Relaxed structures from a DFT study of the reaction BH2* → BH* + H* (decomposition of an adsorbed fragment; the group's H moves to a surface Si atom that is three or more bonds from its site, and its B atom bonds to a surface Si atom that is two bonds from its site) at the two atoms of one dimer (Si-BH2 and Ge-H) on otherwise clean Si(001)-2×1

They can include metastable forms and reference structures, such as a clean host or a free molecule. Learned potentials proposed many of the starting structures, and made any amorphous part.

A slab (BGeH35Si111), relaxed in r2SCAN+rVV10 with the first 64 atoms held:
148
Lattice="15.3748 0 0 0 15.3748 0 0 0 25" pbc="T T F"
H 1.922 0.789 6
H 5.766 0.789 6
H 9.609 0.789 6
H 13.453 0.789 6
H 1.922 3.055 6
H 5.766 3.055 6
H 9.609 3.055 6
H 13.453 3.055 6
H 1.922 4.633 6
H 5.766 4.633 6
H 9.609 4.633 6
H 13.453 4.633 6
H 1.922 6.899 6
H 5.766 6.899 6
H 9.609 6.899 6
H 13.453 6.899 6
H 1.922 8.476 6
H 5.766 8.476 6
H 9.609 8.476 6
H 13.453 8.476 6
H 1.922 10.742 6
H 5.766 10.742 6
H 9.609 10.742 6
H 13.453 10.742 6
H 1.922 12.32 6
H 5.766 12.32 6
H 9.609 12.32 6
H 13.453 12.32 6
H 1.922 14.586 6
H 5.766 14.586 6
H 9.609 14.586 6
H 13.453 14.586 6
Si 1.922 1.922 6.968
Si 5.766 1.922 6.968
Si 9.609 1.922 6.968
Si 13.453 1.922 6.968
Si 1.922 5.766 6.968
Si 5.766 5.766 6.968
Si 9.609 5.766 6.968
Si 13.453 5.766 6.968
Si 1.922 9.609 6.968
Si 5.766 9.609 6.968
Si 9.609 9.609 6.968
Si 13.453 9.609 6.968
Si 1.922 13.453 6.968
Si 5.766 13.453 6.968
Si 9.609 13.453 6.968
Si 13.453 13.453 6.968
Si 0 1.922 8.327
Si 3.844 1.922 8.327
Si 7.687 1.922 8.327
Si 11.531 1.922 8.327
Si 0 5.766 8.327
Si 3.844 5.766 8.327
Si 7.687 5.766 8.327
Si 11.531 5.766 8.327
Si 0 9.609 8.327
Si 3.844 9.609 8.327
Si 7.687 9.609 8.327
Si 11.531 9.609 8.327
Si 0 13.453 8.327
Si 3.844 13.453 8.327
Si 7.687 13.453 8.327
Si 11.531 13.453 8.327
Si 3.909 0 9.682
Si 7.673 0 9.687
Si 11.597 0 9.681
Si 15.359 0 9.687
Si 3.864 3.843 9.686
Si 7.629 3.843 9.687
Si 11.546 3.842 9.684
Si 15.315 3.842 9.678
Si 3.907 7.687 9.683
Si 7.659 7.687 9.679
Si 11.585 7.687 9.68
Si 15.356 7.687 9.686
Si 3.864 11.531 9.686
Si 7.629 11.532 9.687
Si 11.546 11.533 9.684
Si 15.315 11.533 9.678
Si 1.955 0 10.942
Si 9.645 0 10.941
Si 1.893 3.843 10.938
Si 1.951 7.687 10.94
Si 9.625 7.688 10.931
Si 1.892 11.532 10.938
Si 9.584 3.844 10.952
Si 9.584 11.53 10.952
Si 5.794 0 11.143
Si 13.481 0 11.144
Si 5.741 3.844 11.146
Si 13.427 3.836 11.131
Si 5.79 7.688 11.147
Si 13.472 7.688 11.137
Si 5.741 11.531 11.146
Si 13.427 11.539 11.131
Si 1.92 1.923 12.268
Si 9.611 1.917 12.276
Si 1.919 5.764 12.265
Si 9.573 5.774 12.257
Si 1.919 9.611 12.265
Si 9.573 9.601 12.257
Si 1.92 13.451 12.267
Si 9.611 13.457 12.276
Si 13.463 5.758 12.533
Si 13.462 9.618 12.533
Si 5.764 1.919 12.553
Si 13.45 1.923 12.553
Si 5.775 5.763 12.557
Si 5.775 9.612 12.556
Si 5.764 13.456 12.554
Si 13.45 13.453 12.553
Si 11.413 5.769 13.745
Si 11.412 9.607 13.745
Si 3.733 1.816 13.806
Si 11.428 1.795 13.818
Si 0.104 2.032 13.803
Si 7.792 2.016 13.81
Si 0.106 5.653 13.802
Si 7.812 5.698 13.803
Si 3.737 5.872 13.797
Si 3.737 9.504 13.796
Si 0.105 9.72 13.802
Si 7.812 9.677 13.804
Si 0.104 13.342 13.802
Si 7.792 13.358 13.809
Si 3.733 13.561 13.806
Si 11.427 13.581 13.818
Si 0.98 0 14.536
Si 2.848 3.846 14.537
Si 10.489 3.788 14.544
Si 0.985 7.687 14.533
Si 2.849 11.53 14.536
Si 10.488 11.588 14.544
Si 8.693 0 14.551
Si 8.232 7.687 15
Ge 10.775 7.688 15.042
Si 8.281 3.849 15.242
Si 8.28 11.526 15.243
Si 3.201 0.001 15.26
Si 10.92 0 15.291
Si 0.623 3.842 15.268
Si 3.209 7.688 15.251
Si 0.624 11.531 15.267
H 11.48 7.689 16.407
B 8.811 7.686 16.855
H 9.03 6.65 17.407
H 9.029 8.721 17.41

A slab (BGeH35Si111), relaxed in r2SCAN+rVV10 with the first 64 atoms held:
148
Lattice="15.3748 0 0 0 15.3748 0 0 0 25" pbc="T T F"
H 1.922 0.789 6
H 5.766 0.789 6
H 9.609 0.789 6
H 13.453 0.789 6
H 1.922 3.055 6
H 5.766 3.055 6
H 9.609 3.055 6
H 13.453 3.055 6
H 1.922 4.633 6
H 5.766 4.633 6
H 9.609 4.633 6
H 13.453 4.633 6
H 1.922 6.899 6
H 5.766 6.899 6
H 9.609 6.899 6
H 13.453 6.899 6
H 1.922 8.476 6
H 5.766 8.476 6
H 9.609 8.476 6
H 13.453 8.476 6
H 1.922 10.742 6
H 5.766 10.742 6
H 9.609 10.742 6
H 13.453 10.742 6
H 1.922 12.32 6
H 5.766 12.32 6
H 9.609 12.32 6
H 13.453 12.32 6
H 1.922 14.586 6
H 5.766 14.586 6
H 9.609 14.586 6
H 13.453 14.586 6
Si 1.922 1.922 6.968
Si 5.766 1.922 6.968
Si 9.609 1.922 6.968
Si 13.453 1.922 6.968
Si 1.922 5.766 6.968
Si 5.766 5.766 6.968
Si 9.609 5.766 6.968
Si 13.453 5.766 6.968
Si 1.922 9.609 6.968
Si 5.766 9.609 6.968
Si 9.609 9.609 6.968
Si 13.453 9.609 6.968
Si 1.922 13.453 6.968
Si 5.766 13.453 6.968
Si 9.609 13.453 6.968
Si 13.453 13.453 6.968
Si 0 1.922 8.327
Si 3.844 1.922 8.327
Si 7.687 1.922 8.327
Si 11.531 1.922 8.327
Si 0 5.766 8.327
Si 3.844 5.766 8.327
Si 7.687 5.766 8.327
Si 11.531 5.766 8.327
Si 0 9.609 8.327
Si 3.844 9.609 8.327
Si 7.687 9.609 8.327
Si 11.531 9.609 8.327
Si 0 13.453 8.327
Si 3.844 13.453 8.327
Si 7.687 13.453 8.327
Si 11.531 13.453 8.327
Si 3.861 0 9.687
Si 7.623 0 9.682
Si 11.546 0 9.687
Si 15.312 0 9.681
Si 3.903 3.842 9.679
Si 7.671 3.841 9.683
Si 11.591 3.843 9.686
Si 15.355 3.843 9.685
Si 3.861 7.687 9.686
Si 7.632 7.687 9.682
Si 11.556 7.687 9.682
Si 15.309 7.687 9.684
Si 3.903 11.533 9.679
Si 7.672 11.533 9.683
Si 11.591 11.531 9.686
Si 15.355 11.532 9.685
Si 1.891 0 10.941
Si 9.575 0 10.943
Si 1.951 3.843 10.939
Si 9.633 3.844 10.947
Si 1.89 7.687 10.942
Si 9.591 7.687 10.936
Si 1.951 11.532 10.939
Si 9.633 11.532 10.948
Si 5.739 0 11.144
Si 13.427 0 11.141
Si 5.791 3.837 11.131
Si 13.48 3.843 11.145
Si 5.745 7.687 11.137
Si 13.426 7.687 11.15
Si 5.791 11.538 11.131
Si 13.48 11.532 11.145
Si 1.925 1.922 12.267
Si 9.61 1.92 12.274
Si 1.921 5.764 12.268
Si 9.641 5.768 12.257
Si 1.921 9.611 12.267
Si 9.641 9.607 12.256
Si 1.925 13.452 12.268
Si 9.61 13.455 12.275
Si 5.757 5.757 12.533
Si 5.757 9.617 12.534
Si 5.769 1.923 12.552
Si 13.458 1.918 12.553
Si 13.445 5.76 12.558
Si 13.445 9.614 12.558
Si 5.769 13.451 12.552
Si 13.458 13.456 12.552
Si 0.113 1.813 13.806
Si 7.794 1.804 13.814
Si 3.741 2.032 13.803
Si 11.43 2.014 13.807
Si 3.738 5.655 13.801
Si 11.403 5.669 13.793
Si 7.8 5.784 13.757
Si 0.104 5.869 13.802
Si 0.105 9.504 13.802
Si 7.8 9.59 13.757
Si 3.738 9.721 13.801
Si 11.403 9.707 13.793
Si 3.741 13.343 13.803
Si 11.43 13.362 13.808
Si 0.112 13.56 13.806
Si 7.793 13.57 13.814
Si 2.867 0 14.539
Si 10.527 0 14.544
Si 0.996 3.844 14.539
Si 2.859 7.688 14.532
Si 0.996 11.529 14.539
Si 8.731 3.8 14.551
Si 8.73 11.574 14.551
Si 8.372 7.687 15.011
Ge 10.896 7.688 14.987
Si 10.944 3.841 15.246
Si 10.944 11.534 15.246
Si 0.644 -0.001 15.262
Si 8.301 0 15.28
Si 3.221 3.844 15.266
Si 0.636 7.686 15.254
Si 3.221 11.532 15.267
H 11.448 7.688 16.426
B 8.831 7.688 16.898
H 9.024 6.65 17.455
H 9.021 8.726 17.454

A slab (BGeH35Si111), relaxed in r2SCAN+rVV10 with the first 64 atoms held:
148
Lattice="15.3748 0 0 0 15.3748 0 0 0 25" pbc="T T F"
H 1.922 0.789 6
H 5.766 0.789 6
H 9.609 0.789 6
H 13.453 0.789 6
H 1.922 3.055 6
H 5.766 3.055 6
H 9.609 3.055 6
H 13.453 3.055 6
H 1.922 4.633 6
H 5.766 4.633 6
H 9.609 4.633 6
H 13.453 4.633 6
H 1.922 6.899 6
H 5.766 6.899 6
H 9.609 6.899 6
H 13.453 6.899 6
H 1.922 8.476 6
H 5.766 8.476 6
H 9.609 8.476 6
H 13.453 8.476 6
H 1.922 10.742 6
H 5.766 10.742 6
H 9.609 10.742 6
H 13.453 10.742 6
H 1.922 12.32 6
H 5.766 12.32 6
H 9.609 12.32 6
H 13.453 12.32 6
H 1.922 14.586 6
H 5.766 14.586 6
H 9.609 14.586 6
H 13.453 14.586 6
Si 1.922 1.922 6.968
Si 5.766 1.922 6.968
Si 9.609 1.922 6.968
Si 13.453 1.922 6.968
Si 1.922 5.766 6.968
Si 5.766 5.766 6.968
Si 9.609 5.766 6.968
Si 13.453 5.766 6.968
Si 1.922 9.609 6.968
Si 5.766 9.609 6.968
Si 9.609 9.609 6.968
Si 13.453 9.609 6.968
Si 1.922 13.453 6.968
Si 5.766 13.453 6.968
Si 9.609 13.453 6.968
Si 13.453 13.453 6.968
Si 0 1.922 8.327
Si 3.844 1.922 8.327
Si 7.687 1.922 8.327
Si 11.531 1.922 8.327
Si 0 5.766 8.327
Si 3.844 5.766 8.327
Si 7.687 5.766 8.327
Si 11.531 5.766 8.327
Si 0 9.609 8.327
Si 3.844 9.609 8.327
Si 7.687 9.609 8.327
Si 11.531 9.609 8.327
Si 0 13.453 8.327
Si 3.844 13.453 8.327
Si 7.687 13.453 8.327
Si 11.531 13.453 8.327
Si 3.881 0.003 9.702
Si 7.651 0.003 9.702
Si 11.55 0.008 9.695
Si 15.32 0 9.679
Si 3.878 3.835 9.658
Si 7.659 3.844 9.67
Si 11.583 3.834 9.682
Si 15.348 3.839 9.684
Si 3.864 7.697 9.674
Si 7.652 7.689 9.686
Si 11.576 7.693 9.666
Si 15.334 7.69 9.669
Si 3.901 11.528 9.685
Si 7.653 11.527 9.688
Si 11.549 11.524 9.71
Si 15.341 11.533 9.691
Si 1.898 -0.001 10.941
Si 1.943 3.84 10.938
Si 9.618 3.825 10.931
Si 1.904 7.69 10.938
Si 9.63 7.695 10.931
Si 1.942 11.533 10.939
Si 9.599 0.022 10.992
Si 9.581 11.5 10.997
Si 13.439 0.004 11.137
Si 5.757 3.822 11.083
Si 13.472 3.828 11.141
Si 5.742 7.718 11.114
Si 13.457 7.693 11.111
Si 5.772 0.006 11.174
Si 5.783 11.52 11.152
Si 13.453 11.54 11.151
Si 9.719 5.76 12.201
Si 1.915 1.921 12.268
Si 9.598 1.956 12.333
Si 1.945 5.765 12.259
Si 1.923 9.611 12.266
Si 9.554 9.561 12.333
Si 1.919 13.453 12.269
Si 9.592 13.451 12.294
Si 5.71 5.758 12.421
Si 13.513 5.772 12.504
Si 13.469 9.603 12.534
Si 13.437 1.911 12.565
Si 5.764 1.957 12.567
Si 5.782 9.602 12.586
Si 5.769 13.44 12.566
Si 13.441 13.467 12.56
Si 7.795 5.776 13.47
Si 11.497 5.743 13.719
Si 0.099 1.809 13.806
Si 11.403 1.876 13.827
Si 3.729 2.041 13.802
Si 3.761 5.659 13.792
Si 0.135 5.871 13.787
Si 0.111 9.493 13.802
Si 11.441 9.574 13.774
Si 3.737 9.724 13.8
Si 3.734 13.343 13.804
Si 7.79 13.353 13.834
Si 0.101 13.563 13.803
Si 11.412 13.574 13.822
Si 7.76 2.098 13.893
Si 7.784 9.558 13.917
Si 2.862 0.004 14.537
Si 0.998 3.837 14.529
Si 2.87 7.689 14.525
Si 0.981 11.53 14.535
Si 8.667 0.035 14.587
Si 10.511 11.556 14.553
Si 10.892 3.867 14.971
Si 8.404 7.507 15.046
Ge 10.825 7.626 15.017
Si 8.508 4.067 15.056
Si 10.888 0.03 15.235
Si 8.31 11.496 15.244
Si 3.222 3.854 15.261
Si 0.646 7.677 15.258
Si 3.204 11.531 15.263
Si 0.638 15.373 15.26
B 7.6 5.76 15.597
H 6.414 5.722 15.772
H 11.429 3.925 16.363
H 11.409 7.619 16.436

A slab (BGeH35Si111), relaxed in r2SCAN+rVV10 with the first 64 atoms held:
148
Lattice="15.3748 0 0 0 15.3748 0 0 0 25" pbc="T T F"
H 1.922 0.789 6
H 5.766 0.789 6
H 9.609 0.789 6
H 13.453 0.789 6
H 1.922 3.055 6
H 5.766 3.055 6
H 9.609 3.055 6
H 13.453 3.055 6
H 1.922 4.633 6
H 5.766 4.633 6
H 9.609 4.633 6
H 13.453 4.633 6
H 1.922 6.899 6
H 5.766 6.899 6
H 9.609 6.899 6
H 13.453 6.899 6
H 1.922 8.476 6
H 5.766 8.476 6
H 9.609 8.476 6
H 13.453 8.476 6
H 1.922 10.742 6
H 5.766 10.742 6
H 9.609 10.742 6
H 13.453 10.742 6
H 1.922 12.32 6
H 5.766 12.32 6
H 9.609 12.32 6
H 13.453 12.32 6
H 1.922 14.586 6
H 5.766 14.586 6
H 9.609 14.586 6
H 13.453 14.586 6
Si 1.922 1.922 6.968
Si 5.766 1.922 6.968
Si 9.609 1.922 6.968
Si 13.453 1.922 6.968
Si 1.922 5.766 6.968
Si 5.766 5.766 6.968
Si 9.609 5.766 6.968
Si 13.453 5.766 6.968
Si 1.922 9.609 6.968
Si 5.766 9.609 6.968
Si 9.609 9.609 6.968
Si 13.453 9.609 6.968
Si 1.922 13.453 6.968
Si 5.766 13.453 6.968
Si 9.609 13.453 6.968
Si 13.453 13.453 6.968
Si 0 1.922 8.327
Si 3.844 1.922 8.327
Si 7.687 1.922 8.327
Si 11.531 1.922 8.327
Si 0 5.766 8.327
Si 3.844 5.766 8.327
Si 7.687 5.766 8.327
Si 11.531 5.766 8.327
Si 0 9.609 8.327
Si 3.844 9.609 8.327
Si 7.687 9.609 8.327
Si 11.531 9.609 8.327
Si 0 13.453 8.327
Si 3.844 13.453 8.327
Si 7.687 13.453 8.327
Si 11.531 13.453 8.327
Si 3.879 0.003 9.697
Si 7.661 0.009 9.712
Si 11.541 0.008 9.706
Si 3.878 3.835 9.656
Si 7.661 3.844 9.671
Si 11.582 3.835 9.679
Si 15.354 3.838 9.677
Si 3.859 7.696 9.671
Si 7.646 7.688 9.68
Si 11.565 7.694 9.673
Si 15.33 7.692 9.668
Si 3.905 11.526 9.686
Si 7.664 11.527 9.688
Si 11.559 11.524 9.708
Si 15.344 11.532 9.69
Si 15.318 15.373 9.68
Si 1.943 3.839 10.936
Si 9.621 3.845 10.934
Si 1.901 7.692 10.938
Si 9.613 7.732 10.937
Si 1.947 11.531 10.938
Si 1.899 15.368 10.939
Si 9.603 0.021 11.035
Si 9.594 11.508 10.993
Si 5.756 3.821 11.082
Si 13.477 3.825 11.125
Si 5.737 7.719 11.106
Si 13.454 7.71 11.111
Si 5.791 11.515 11.148
Si 13.437 15.353 11.141
Si 5.768 0 11.165
Si 13.464 11.534 11.151
Si 9.695 5.788 12.192
Si 1.918 1.918 12.26
Si 1.944 5.765 12.255
Si 1.924 9.611 12.269
Si 9.596 9.586 12.345
Si 1.921 13.45 12.272
Si 9.631 13.436 12.317
Si 9.572 1.996 12.364
Si 5.696 5.758 12.417
Si 13.477 1.905 12.54
Si 13.541 5.771 12.472
Si 13.442 9.608 12.55
Si 5.746 1.949 12.559
Si 5.788 9.594 12.581
Si 5.77 13.438 12.555
Si 13.426 13.447 12.576
Si 7.774 5.755 13.476
Si 11.531 5.817 13.676
Si 0.116 1.8 13.809
Si 11.478 1.823 13.839
Si 3.721 2.034 13.8
Si 3.754 5.658 13.792
Si 0.139 5.873 13.788
Si 0.102 9.498 13.794
Si 3.744 9.722 13.799
Si 11.422 9.714 13.8
Si 3.741 13.335 13.804
Si 7.795 13.36 13.805
Si 11.402 13.359 13.846
Si 0.098 13.55 13.799
Si 7.725 2.076 13.904
Si 7.797 9.515 13.894
Si 0.997 3.836 14.527
Si 2.867 7.692 14.524
Si 0.986 11.524 14.538
Si 2.86 15.366 14.535
Si 8.63 0.021 14.586
Si 10.719 3.863 14.565
Si 8.469 7.502 15.033
Ge 10.893 7.694 14.994
Si 8.435 4.044 15.073
Si 8.537 11.467 15.066
Si 10.859 15.317 15.082
Si 10.941 11.507 15.248
Si 3.22 3.85 15.259
Si 0.644 7.685 15.252
Si 3.212 11.526 15.266
Si 0.638 15.358 15.26
B 7.619 5.8 15.59
H 6.439 5.767 15.8
H 11.438 7.584 16.426
H 7.874 11.537 16.403

A slab (BGeH35Si111), relaxed in r2SCAN+rVV10 with the first 64 atoms held:
148
Lattice="15.3748 0 0 0 15.3748 0 0 0 25" pbc="T T F"
H 1.922 0.789 6
H 5.766 0.789 6
H 9.609 0.789 6
H 13.453 0.789 6
H 1.922 3.055 6
H 5.766 3.055 6
H 9.609 3.055 6
H 13.453 3.055 6
H 1.922 4.633 6
H 5.766 4.633 6
H 9.609 4.633 6
H 13.453 4.633 6
H 1.922 6.899 6
H 5.766 6.899 6
H 9.609 6.899 6
H 13.453 6.899 6
H 1.922 8.476 6
H 5.766 8.476 6
H 9.609 8.476 6
H 13.453 8.476 6
H 1.922 10.742 6
H 5.766 10.742 6
H 9.609 10.742 6
H 13.453 10.742 6
H 1.922 12.32 6
H 5.766 12.32 6
H 9.609 12.32 6
H 13.453 12.32 6
H 1.922 14.586 6
H 5.766 14.586 6
H 9.609 14.586 6
H 13.453 14.586 6
Si 1.922 1.922 6.968
Si 5.766 1.922 6.968
Si 9.609 1.922 6.968
Si 13.453 1.922 6.968
Si 1.922 5.766 6.968
Si 5.766 5.766 6.968
Si 9.609 5.766 6.968
Si 13.453 5.766 6.968
Si 1.922 9.609 6.968
Si 5.766 9.609 6.968
Si 9.609 9.609 6.968
Si 13.453 9.609 6.968
Si 1.922 13.453 6.968
Si 5.766 13.453 6.968
Si 9.609 13.453 6.968
Si 13.453 13.453 6.968
Si 0 1.922 8.327
Si 3.844 1.922 8.327
Si 7.687 1.922 8.327
Si 11.531 1.922 8.327
Si 0 5.766 8.327
Si 3.844 5.766 8.327
Si 7.687 5.766 8.327
Si 11.531 5.766 8.327
Si 0 9.609 8.327
Si 3.844 9.609 8.327
Si 7.687 9.609 8.327
Si 11.531 9.609 8.327
Si 0 13.453 8.327
Si 3.844 13.453 8.327
Si 7.687 13.453 8.327
Si 11.531 13.453 8.327
Si 3.877 0.005 9.698
Si 7.653 0.004 9.705
Si 11.538 0.006 9.704
Si 15.317 0 9.678
Si 3.883 3.835 9.659
Si 7.665 3.845 9.674
Si 11.584 3.835 9.682
Si 15.352 3.839 9.682
Si 3.857 7.697 9.67
Si 7.649 7.689 9.684
Si 11.565 7.695 9.674
Si 15.33 7.69 9.668
Si 3.902 11.527 9.684
Si 7.661 11.526 9.686
Si 11.559 11.523 9.704
Si 15.344 11.533 9.688
Si 1.896 0 10.94
Si 1.946 3.84 10.937
Si 9.624 3.831 10.939
Si 1.9 7.69 10.938
Si 9.615 7.704 10.945
Si 1.944 11.533 10.937
Si 9.59 0.014 11.02
Si 9.595 11.496 10.988
Si 13.437 -0.001 11.137
Si 5.762 3.824 11.086
Si 13.476 3.829 11.135
Si 5.734 7.715 11.102
Si 13.453 7.695 11.111
Si 5.789 11.519 11.146
Si 13.462 11.537 11.148
Si 5.767 0.014 11.165
Si 9.716 5.764 12.211
Si 1.92 1.922 12.268
Si 9.596 1.966 12.349
Si 1.946 5.765 12.258
Si 1.923 9.611 12.264
Si 9.577 9.575 12.335
Si 9.617 13.427 12.297
Si 1.92 13.453 12.267
Si 5.709 5.764 12.42
Si 13.52 5.771 12.497
Si 13.466 9.603 12.534
Si 5.757 13.447 12.545
Si 13.453 1.912 12.556
Si 5.767 1.958 12.571
Si 5.774 9.594 12.571
Si 13.445 13.461 12.558
Si 7.79 5.78 13.476
Si 11.511 5.756 13.717
Si 0.107 1.808 13.807
Si 11.429 1.879 13.822
Si 3.732 2.042 13.803
Si 3.762 5.66 13.792
Si 0.137 5.871 13.787
Si 0.11 9.494 13.8
Si 11.439 9.615 13.769
Si 3.737 9.723 13.797
Si 3.734 13.345 13.8
Si 7.781 13.4 13.794
Si 11.415 13.495 13.814
Si 0.104 13.559 13.801
Si 7.761 2.105 13.908
Si 7.776 9.497 13.891
Si 2.863 0.005 14.535
Si 1.001 3.837 14.53
Si 2.868 7.688 14.524
Si 0.986 11.528 14.534
Si 8.686 0.048 14.574
Si 10.873 3.872 14.904
Si 10.819 11.531 14.945
Ge 10.873 7.651 15.005
Si 8.428 11.482 15.039
Si 8.518 4.071 15.064
Si 8.45 7.498 15.056
Si 10.9 0.001 15.152
Si 3.225 3.855 15.262
Si 0.646 7.679 15.256
Si 3.211 11.532 15.261
Si 0.64 15.37 15.26
B 7.615 5.766 15.594
H 6.431 5.732 15.784
H 11.438 7.621 16.432
H 7.915 11.548 16.437

A slab (BGeH35Si111), relaxed in r2SCAN+rVV10 with the first 64 atoms held:
148
Lattice="15.3748 0 0 0 15.3748 0 0 0 25" pbc="T T F"
H 1.922 0.789 6
H 5.766 0.789 6
H 9.609 0.789 6
H 13.453 0.789 6
H 1.922 3.055 6
H 5.766 3.055 6
H 9.609 3.055 6
H 13.453 3.055 6
H 1.922 4.633 6
H 5.766 4.633 6
H 9.609 4.633 6
H 13.453 4.633 6
H 1.922 6.899 6
H 5.766 6.899 6
H 9.609 6.899 6
H 13.453 6.899 6
H 1.922 8.476 6
H 5.766 8.476 6
H 9.609 8.476 6
H 13.453 8.476 6
H 1.922 10.742 6
H 5.766 10.742 6
H 9.609 10.742 6
H 13.453 10.742 6
H 1.922 12.32 6
H 5.766 12.32 6
H 9.609 12.32 6
H 13.453 12.32 6
H 1.922 14.586 6
H 5.766 14.586 6
H 9.609 14.586 6
H 13.453 14.586 6
Si 1.922 1.922 6.968
Si 5.766 1.922 6.968
Si 9.609 1.922 6.968
Si 13.453 1.922 6.968
Si 1.922 5.766 6.968
Si 5.766 5.766 6.968
Si 9.609 5.766 6.968
Si 13.453 5.766 6.968
Si 1.922 9.609 6.968
Si 5.766 9.609 6.968
Si 9.609 9.609 6.968
Si 13.453 9.609 6.968
Si 1.922 13.453 6.968
Si 5.766 13.453 6.968
Si 9.609 13.453 6.968
Si 13.453 13.453 6.968
Si 0 1.922 8.327
Si 3.844 1.922 8.327
Si 7.687 1.922 8.327
Si 11.531 1.922 8.327
Si 0 5.766 8.327
Si 3.844 5.766 8.327
Si 7.687 5.766 8.327
Si 11.531 5.766 8.327
Si 0 9.609 8.327
Si 3.844 9.609 8.327
Si 7.687 9.609 8.327
Si 11.531 9.609 8.327
Si 0 13.453 8.327
Si 3.844 13.453 8.327
Si 7.687 13.453 8.327
Si 11.531 13.453 8.327
Si 3.872 0.004 9.697
Si 7.634 0.005 9.696
Si 11.53 0.007 9.701
Si 3.891 3.833 9.663
Si 7.671 3.842 9.676
Si 11.596 3.838 9.674
Si 15.362 3.84 9.678
Si 3.852 7.696 9.67
Si 7.641 7.687 9.68
Si 11.563 7.696 9.674
Si 15.32 7.692 9.675
Si 3.91 11.528 9.689
Si 7.671 11.528 9.693
Si 11.568 11.522 9.704
Si 15.349 11.531 9.689
Si 15.312 15.373 9.681
Si 1.952 3.839 10.938
Si 9.641 3.837 10.928
Si 1.895 7.689 10.939
Si 9.606 7.706 10.933
Si 1.949 11.533 10.938
Si 1.892 15.373 10.939
Si 9.569 0.031 10.996
Si 9.612 11.509 10.995
Si 5.77 3.813 11.096
Si 13.487 3.836 11.124
Si 5.73 7.708 11.1
Si 13.441 7.702 11.128
Si 13.424 15.367 11.137
Si 5.754 0.011 11.168
Si 5.801 11.525 11.157
Si 13.468 11.529 11.15
Si 9.719 5.771 12.201
Si 1.919 1.919 12.266
Si 9.55 1.972 12.327
Si 1.945 5.764 12.26
Si 1.919 9.611 12.265
Si 9.6 9.574 12.336
Si 1.92 13.452 12.268
Si 9.594 13.458 12.293
Si 5.711 5.758 12.422
Si 13.463 1.916 12.536
Si 13.512 5.767 12.504
Si 5.78 1.945 12.585
Si 5.767 9.588 12.567
Si 13.442 9.61 12.564
Si 5.768 13.451 12.564
Si 13.442 13.453 12.56
Si 7.796 5.751 13.473
Si 11.496 5.751 13.72
Si 0.107 1.809 13.805
Si 3.734 2.032 13.8
Si 11.431 1.968 13.776
Si 3.762 5.655 13.793
Si 0.133 5.87 13.788
Si 0.106 9.497 13.801
Si 3.733 9.718 13.799
Si 11.409 9.673 13.822
Si 3.734 13.346 13.805
Si 11.41 13.354 13.821
Si 7.79 13.544 13.831
Si 0.103 13.555 13.803
Si 7.786 1.982 13.914
Si 7.76 9.438 13.897
Si 2.856 0.002 14.541
Si 1.002 3.838 14.528
Si 2.867 7.682 14.526
Si 0.991 11.526 14.536
Si 8.677 11.498 14.589
Si 10.497 15.364 14.56
Si 10.827 3.895 14.978
Si 8.443 4.021 15.039
Ge 10.898 7.659 15.007
Si 8.475 7.461 15.069
Si 8.291 0.036 15.236
Si 10.898 11.517 15.229
Si 3.225 3.846 15.256
Si 0.644 7.68 15.253
Si 3.215 11.53 15.262
Si 0.63 15.369 15.258
B 7.6 5.75 15.599
H 6.413 5.754 15.772
H 11.398 3.906 16.356
H 11.444 7.597 16.44
